Relaxed structures: I4/mmm In(001) on 4H SiC(11-20)

10 cells of In(001) on 2 of SiC(11-20), with [3-10] along [0001]; the film is strained by +1.8% and −3.8% in the plane and +2.5% along its normal. The learned potential PET-MAD placed the film on the substrate, for up to three pairs of terminations. DFT then relaxed up to 6 Å on each side of the interface, with the rest of the substrate held and the rest of the film rigid, and the same atoms of each slab alone.

The strained slab of I4/mmm In(001) alone (In50), relaxed in r2SCAN+rVV10:
50
Lattice="0 10.0628 0 -10.6485 0 0 0 0 23.04" pbc="T T F"
In -9.727 0.019 6.751
In -6.533 1.026 6.751
In -3.338 2.032 6.751
In -0.144 3.038 6.751
In -7.598 4.044 6.751
In -4.403 5.051 6.751
In -1.209 6.057 6.751
In -8.663 7.063 6.751
In -5.468 8.069 6.751
In -2.273 9.076 6.751
In -4.403 0.016 9.146
In -1.209 1.022 9.146
In -8.663 2.028 9.146
In -5.468 3.035 9.146
In -2.273 4.041 9.146
In -9.727 5.047 9.146
In -6.533 6.053 9.146
In -3.338 7.06 9.146
In -0.144 8.066 9.146
In -7.598 9.072 9.146
In -9.726 0.018 11.52
In -6.532 1.024 11.52
In -3.337 2.031 11.52
In -0.143 3.037 11.52
In -7.597 4.043 11.52
In -4.402 5.05 11.52
In -1.208 6.056 11.52
In -8.662 7.062 11.52
In -5.467 8.069 11.52
In -2.273 9.075 11.52
In -4.402 0.011 13.894
In -1.207 1.017 13.894
In -8.661 2.023 13.894
In -5.467 3.03 13.894
In -2.272 4.036 13.894
In -9.726 5.042 13.894
In -6.532 6.049 13.894
In -3.337 7.055 13.894
In -0.142 8.061 13.894
In -7.596 9.067 13.894
In -9.726 0.016 16.289
In -6.532 1.023 16.289
In -3.337 2.029 16.289
In -0.143 3.035 16.289
In -7.597 4.042 16.289
In -4.402 5.048 16.289
In -1.208 6.054 16.289
In -8.662 7.06 16.289
In -5.467 8.067 16.289
In -2.272 9.073 16.289
